Relaxed crystal structures

TiSe2 (R-3m), relaxed in r2SCAN+rVV10:
{"group": "R-3m", "cell": {"a": 3.541, "c": 18.835}, "sites": [["Ti", "3a", 0, 0, 0], ["Se", "6c", 0, 0, 0.2524]]}

MgTi3Se6 (C2/m), relaxed in r2SCAN+rVV10:
{"group": "C2/m", "cell": {"a": 6.242, "b": 10.808, "c": 6.708, "beta": 107.91}, "sites": [["Mg", "2b", 0, 0.5, 0], ["Ti", "2c", 0, 0, 0.5], ["Ti", "4h", 0, 0.3317, 0.5], ["Se", "4i", 0.2536, 0, 0.262], ["Se", "8j", 0.2547, 0.3326, 0.2603]]}

MgTi3Se6 (P-31m), relaxed in r2SCAN+rVV10:
{"group": "P-31m", "cell": {"a": 6.234, "c": 6.361}, "sites": [["Mg", "1b", 0, 0, 0.5], ["Ti", "1a", 0, 0, 0], ["Ti", "2c", "1/3", "2/3", 0], ["Se", "6k", 0.3377, 0, 0.2408]]}

Ti3Se7 (P-1), relaxed in r2SCAN+rVV10:
{"group": "P-1", "cell": {"a": 9.54, "b": 9.377, "c": 6.912, "alpha": 113.98, "beta": 57.52, "gamma": 120.25}, "sites": [["Ti", "2i", 0.2872, 0.8471, -0.0085], ["Ti", "2i", 0.1372, 0.4134, 0.0008], ["Ti", "2i", 0.4352, 0.2863, -0.009], ["Se", "2i", 0.1183, 0.2494, 0.2245], ["Se", "2i", 0.2407, 0.6945, 0.2614], ["Se", "2i", 0.3882, 0.1297, 0.2549], ["Se", "2i", 0.5365, 0.5559, 0.2601], ["Se", "2i", 0.6359, 0.9918, 0.3179], ["Se", "2i", 0.8242, 0.4248, 0.2655], ["Se", "2i", 0.9868, 0.8546, 0.2324]]}

TiSe2 (R3m), relaxed in r2SCAN+rVV10:
{"group": "R3m", "cell": {"a": 3.521, "c": 55.518}, "sites": [["Ti", "3a", 0, 0, 0], ["Ti", "3a", 0, 0, 0.1109], ["Ti", "3a", 0, 0, 0.2209], ["Se", "3a", 0, 0, 0.6952], ["Se", "3a", 0, 0, 0.6379], ["Se", "3a", 0, 0, 0.4167], ["Se", "3a", 0, 0, 0.8052], ["Se", "3a", 0, 0, 0.5266], ["Se", "3a", 0, 0, 0.9151]]}

MgTi3Se6 (P21/m), relaxed in r2SCAN+rVV10:
{"group": "P2_1/m", "cell": {"a": 6.312, "b": 3.646, "c": 18.505, "beta": 90.7}, "sites": [["Mg", "2e", 0.2402, 0.25, 0.0011], ["Ti", "2e", 0.2499, 0.25, 0.4992], ["Ti", "2e", 0.2762, 0.25, 0.1809], ["Ti", "2e", 0.2793, 0.25, 0.8189], ["Se", "2e", 0.5819, 0.25, 0.4204], ["Se", "2e", 0.584, 0.25, 0.0867], ["Se", "2e", 0.5878, 0.25, 0.7374], ["Se", "2e", 0.9147, 0.25, 0.9098], ["Se", "2e", 0.9167, 0.25, 0.2487], ["Se", "2e", 0.9208, 0.25, 0.5803]]}

TiSe2 (R-3c), relaxed in r2SCAN+rVV10:
{"group": "R-3c", "cell": {"a": 9.375, "c": 38.371}, "sites": [["Ti", "6b", 0, 0, 0], ["Ti", "36f", 0.142, 0.428, -0.0001], ["Se", "12c", 0, 0, 0.2058], ["Se", "36f", 0.1909, 0.2378, -0.0397], ["Se", "36f", 0.4753, 0.0952, -0.0397]]}

TiSe2 (R-3c), relaxed in rev-vdW-DF2:
{"group": "R-3c", "cell": {"a": 9.297, "c": 38.168}, "sites": [["Ti", "6b", 0, 0, 0], ["Ti", "36f", 0.1419, 0.4279, -0.0001], ["Se", "12c", 0, 0, 0.2067], ["Se", "36f", 0.191, 0.2378, -0.0408], ["Se", "36f", 0.4754, 0.0955, -0.0407]]}

TiSe2 (P-31m), relaxed in r2SCAN+rVV10:
{"group": "P-31m", "cell": {"a": 6.302, "c": 5.653}, "sites": [["Ti", "1a", 0, 0, 0], ["Ti", "2d", "1/3", "2/3", 0.5], ["Se", "6k", 0.3373, 0, 0.2462]]}
